Relaxed point defects in Cu2GaAlO4 (P-3m1)

Each is one defect in a periodic cell, named by the atoms that it adds and removes. Nearby atoms may have rearranged, and its site needn't be the most stable one. Unless it was free, the lattice is the bulk crystal's, which may come from another functional.

Cu in place of one Al atom (Al11Cu25Ga12O48, charge -1, atomic moments summing to 1 μB), loosely relaxed in r2SCAN:
96
Lattice="8.7146 5.0314 0 0 10.0627 0 0 0 11.3757" pbc="T T T"
Ga 1.452 2.514 0.003
Ga 7.266 7.546 0.002
Ga 2.906 10.063 0
O 0 1.674 1.04
O 2.908 1.678 1.028
O 1.452 4.193 1.032
O 4.356 4.194 1.028
O 7.263 4.193 1.018
O 0.001 6.708 1.024
O 2.903 6.709 1.026
O 5.809 6.709 1.026
O 1.452 9.224 1.026
O 4.36 9.224 1.028
O 7.264 9.223 1.032
O 5.813 11.74 1.024
Cu 0.003 1.708 2.902
Cu 1.455 4.192 2.891
Cu 4.352 4.192 2.886
Cu 2.908 6.705 2.884
Cu 5.798 6.713 2.881
Cu 1.497 9.198 2.881
Cu 4.365 9.224 2.888
Cu 7.265 9.222 2.891
Cu 2.921 11.748 2.882
Cu 5.808 11.733 2.883
Cu 8.713 11.727 2.88
Cu 7.205 14.219 2.869
O 2.924 1.689 4.728
O 0.007 1.779 4.742
O 7.091 4.103 4.683
O 1.457 4.198 4.747
O 4.33 4.193 4.741
O 0.001 6.693 4.729
O 2.917 6.695 4.739
O 5.795 6.719 4.727
O 1.599 9.156 4.704
O 4.379 9.223 4.743
O 7.261 9.227 4.747
O 5.795 11.717 4.738
Cu 0.002 0.001 5.685
Al 1.466 2.512 5.706
Al 4.359 2.516 5.686
Al 0.002 5.032 5.686
Al 2.902 5.035 5.686
Al 5.803 5.028 5.679
Al 4.359 7.548 5.686
Al 7.259 7.54 5.699
Al 1.46 7.554 5.673
Al 2.917 10.068 5.693
Al 5.816 10.061 5.686
Al 7.252 12.584 5.666
O 0.003 3.371 6.643
O 2.924 3.379 6.633
O 1.457 5.869 6.627
O 4.34 5.872 6.628
O 2.923 8.376 6.644
O 5.802 8.401 6.632
O 4.389 10.903 6.632
O 7.262 10.898 6.624
O 8.712 13.317 6.628
O 5.794 13.407 6.644
O 7.121 5.939 6.669
O 1.628 10.992 6.688
Cu 1.512 0.874 8.502
Cu 5.798 3.348 8.49
Cu 0.005 3.369 8.492
Cu 2.911 3.363 8.489
Cu 1.454 5.872 8.483
Cu 4.353 5.871 8.483
Cu 7.221 5.897 8.493
Cu 0.001 8.357 8.469
Cu 2.92 8.382 8.491
Cu 5.811 8.391 8.487
Cu 4.367 10.904 8.487
Cu 7.264 10.902 8.48
O 0.002 3.355 10.348
O 2.904 3.355 10.347
O 5.809 3.354 10.344
O 1.453 5.871 10.342
O 4.357 5.871 10.342
O 7.264 5.871 10.347
O 0.002 8.389 10.33
O 2.908 8.386 10.345
O 5.814 8.385 10.345
O 4.361 10.901 10.346
O 7.265 10.902 10.339
O 1.453 0.839 10.353
Ga 4.358 2.517 11.374
Ga 0 5.031 11.374
Ga 2.905 5.031 11.374
Ga 5.809 5.031 11.372
Ga 4.358 7.547 11.373
Ga 1.451 7.551 11.37
Ga 0.002 10.062 11.374
Ga 5.814 10.062 11.374
Ga 7.266 12.58 11.367
